Relaxed structures from a DFT study of these cases:
- Cu in place of one Pd atom in the top plane of the Pd(111) surface
- Cu in place of one Pd atom 2.3 Å below the Pd(111) surface
- Cu in place of one Pd atom 4.5 Å below the Pd(111) surface

They can include metastable forms, forms that only their symmetry keeps from distorting, and reference structures, such as a clean host or a free molecule. Many lattices were held, and may come from another functional. Learned potentials proposed many of the starting structures, and made any amorphous part.

A slab (1 Cu and 53 Pd atoms), relaxed in rev-vdW-DF2 with the first 18 atoms held:
54
Lattice="8.2915 0 0 -4.1457 7.1806 0 0 0 24.8" pbc="T T F"
Pd 0 1.596 5.5
Pd 2.764 1.596 5.5
Pd 5.528 1.596 5.5
Pd -1.382 3.989 5.5
Pd 1.382 3.989 5.5
Pd 4.146 3.989 5.5
Pd -2.764 6.383 5.5
Pd 0 6.383 5.5
Pd 2.764 6.383 5.5
Pd 1.382 0.798 7.757
Pd 4.146 0.798 7.757
Pd 6.91 0.798 7.757
Pd 0 3.191 7.757
Pd 2.764 3.191 7.757
Pd 5.528 3.191 7.757
Pd -1.382 5.585 7.757
Pd 1.382 5.585 7.757
Pd 4.146 5.585 7.757
Pd -0.001 0 10.002
Pd 2.763 0.001 10.003
Pd 5.527 0.001 10.003
Pd 1.382 2.393 10.003
Pd 4.145 2.394 10.007
Pd 6.908 2.393 10.003
Pd -0.001 4.787 9.995
Pd 2.764 4.787 10.003
Pd 5.527 4.787 10.003
Pd 0 1.597 12.253
Pd 2.765 1.598 12.261
Pd 5.527 1.598 12.261
Pd -1.38 3.991 12.252
Pd 1.38 3.991 12.252
Pd 4.146 3.989 12.261
Pd -2.763 6.384 12.254
Pd 0 6.382 12.252
Pd 2.763 6.384 12.253
Pd 1.383 0.801 14.497
Pd 4.147 0.808 14.516
Pd 6.911 0.801 14.497
Pd 0.001 3.195 14.504
Pd 2.77 3.192 14.516
Pd 5.523 3.192 14.516
Pd -1.381 5.588 14.504
Pd 1.383 5.589 14.504
Pd 4.147 5.589 14.497
Pd 0.002 0.007 16.745
Cu 4.148 2.399 16.669
Pd 2.777 0.03 16.756
Pd 5.518 0.03 16.756
Pd 1.409 2.398 16.756
Pd 6.886 2.398 16.757
Pd 0.002 4.794 16.762
Pd 2.78 4.773 16.756
Pd 5.515 4.773 16.756

A slab (1 Cu and 53 Pd atoms), relaxed in rev-vdW-DF2 with the first 18 atoms held:
54
Lattice="8.2915 0 0 -4.1457 7.1806 0 0 0 24.8" pbc="T T F"
Pd 0 1.596 5.5
Pd 2.764 1.596 5.5
Pd 5.528 1.596 5.5
Pd -1.382 3.989 5.5
Pd 1.382 3.989 5.5
Pd 4.146 3.989 5.5
Pd -2.764 6.383 5.5
Pd 0 6.383 5.5
Pd 2.764 6.383 5.5
Pd 1.382 0.798 7.757
Pd 4.146 0.798 7.757
Pd 6.91 0.798 7.757
Pd 0 3.191 7.757
Pd 2.764 3.191 7.757
Pd 5.528 3.191 7.757
Pd -1.382 5.585 7.757
Pd 1.382 5.585 7.757
Pd 4.146 5.585 7.757
Pd 0 0.002 9.997
Pd 2.766 0.001 10.007
Pd 5.526 0.001 10.007
Pd -1.381 2.394 10.003
Pd 1.381 2.394 10.003
Pd 4.146 2.391 10.007
Pd -2.762 4.786 9.997
Pd 0 4.786 10.003
Pd 2.762 4.786 9.997
Pd 4.146 3.99 12.242
Pd -2.764 6.383 12.242
Pd 2.764 6.383 12.242
Pd 0 1.594 12.258
Pd 2.778 1.588 12.269
Pd 5.513 1.588 12.269
Pd -1.383 3.99 12.258
Pd 1.383 3.99 12.258
Pd 0 6.399 12.27
Pd 1.409 0.799 14.483
Cu 4.146 0.798 14.494
Pd 6.882 0.799 14.483
Pd 0 3.192 14.499
Pd 2.777 3.167 14.483
Pd 5.515 3.167 14.483
Pd -1.368 5.609 14.483
Pd 1.367 5.609 14.483
Pd 4.145 5.585 14.47
Pd 0 0 16.722
Pd 2.779 0.01 16.704
Pd 5.512 0.009 16.704
Pd 4.146 2.376 16.704
Pd -2.763 4.786 16.722
Pd 2.763 4.786 16.722
Pd -1.38 2.395 16.751
Pd 1.38 2.395 16.751
Pd 0 4.786 16.751

A slab (1 Cu and 53 Pd atoms), relaxed in rev-vdW-DF2 with the first 18 atoms held:
54
Lattice="8.2915 0 0 -4.1457 7.1806 0 0 0 24.8" pbc="T T F"
Pd 0 1.596 5.5
Pd 2.764 1.596 5.5
Pd 5.528 1.596 5.5
Pd -1.382 3.989 5.5
Pd 1.382 3.989 5.5
Pd 4.146 3.989 5.5
Pd -2.764 6.383 5.5
Pd 0 6.383 5.5
Pd 2.764 6.383 5.5
Pd 1.382 0.798 7.757
Pd 4.146 0.798 7.757
Pd 6.91 0.798 7.757
Pd 0 3.191 7.757
Pd 2.764 3.191 7.757
Pd 5.528 3.191 7.757
Pd -1.382 5.585 7.757
Pd 1.382 5.585 7.757
Pd 4.146 5.585 7.757
Pd 1.383 2.394 10.005
Pd 4.146 2.392 9.993
Pd 6.908 2.394 10.006
Pd -2.763 4.788 9.993
Pd 0 4.801 10.015
Pd 2.762 4.787 9.993
Pd -1.37 7.174 10.015
Pd 1.37 7.173 10.015
Pd 4.145 7.178 10.005
Pd 0 1.595 12.247
Pd 2.776 1.572 12.239
Pd 5.515 1.572 12.239
Pd -1.368 4.012 12.239
Pd 1.367 4.012 12.239
Pd 4.146 3.989 12.23
Pd -2.737 6.383 12.239
Cu 0 6.382 12.233
Pd 2.737 6.384 12.239
Pd 1.381 0.798 14.481
Pd 4.146 0.78 14.451
Pd 6.911 0.798 14.481
Pd 0 3.19 14.481
Pd 2.762 3.19 14.467
Pd 5.529 3.19 14.466
Pd -1.367 5.593 14.451
Pd 1.367 5.593 14.45
Pd 4.146 5.587 14.466
Pd -1.383 2.395 16.738
Pd 1.384 2.395 16.738
Pd 4.146 2.399 16.728
Pd 0 4.791 16.722
Pd 2.768 4.785 16.728
Pd 5.523 4.785 16.727
Pd -4.146 7.18 16.738
Pd -1.379 7.179 16.722
Pd 1.379 7.179 16.722
